Relaxed structures from a DFT study of a free-standing (11-20) film of 10 cation layers cut from wurtzite (P63mc) ZnO; at -2% biaxial strain, bare

They can include metastable forms, forms that only their symmetry keeps from distorting, and reference structures, such as a clean host or a free molecule. Many lattices were held, and may come from another functional. Learned potentials proposed many of the starting structures, and made any amorphous part.

A bulk crystal (ZnO), relaxed in r2SCAN+rVV10 with the lattice of the film's plane held:
{"group": "Cmc2_1", "cell": {"a": 3.311, "b": 5.484, "c": 5.096}, "sites": [["O", "4a", 0, 0.3277, 0.1168], ["Zn", "4a", 0, 0.3308, 0.5032]]}

A film (20 O and 20 Zn atoms), relaxed in r2SCAN+rVV10:
40
Lattice="5.096 0 0 0 5.4838 0 0 0 29" pbc="T T F"
O 1.963 1.746 7.015
O 4.512 3.74 7.014
Zn 0.135 2.023 7.255
Zn 2.684 3.464 7.256
Zn 2.539 0.897 8.658
O 4.504 0.967 8.709
O 1.956 4.518 8.71
Zn 5.087 4.589 8.658
O 1.968 1.781 10.345
O 4.516 3.703 10.344
Zn 5.095 1.827 10.379
Zn 2.547 3.657 10.378
Zn 2.541 0.925 12.008
O 4.511 0.947 12.021
O 1.963 4.534 12.022
Zn 5.089 4.556 12.008
O 1.964 1.792 13.668
Zn 5.091 1.813 13.678
Zn 2.543 3.665 13.677
O 4.512 3.686 13.667
Zn 2.54 0.922 15.324
O 4.509 0.943 15.332
O 1.961 4.532 15.333
Zn 5.088 4.553 15.324
O 1.954 1.788 16.979
Zn 5.08 1.811 16.994
Zn 2.532 3.662 16.993
O 4.502 3.685 16.978
Zn 2.534 0.909 18.623
Zn 5.082 4.564 18.622
O 4.503 0.956 18.656
O 1.955 4.517 18.657
O 1.94 1.77 20.291
Zn 5.07 1.841 20.343
Zn 2.522 3.632 20.344
O 4.488 3.704 20.291
Zn 2.666 0.716 21.746
Zn 0.119 4.758 21.745
O 4.495 0.992 21.986
O 1.947 4.482 21.986
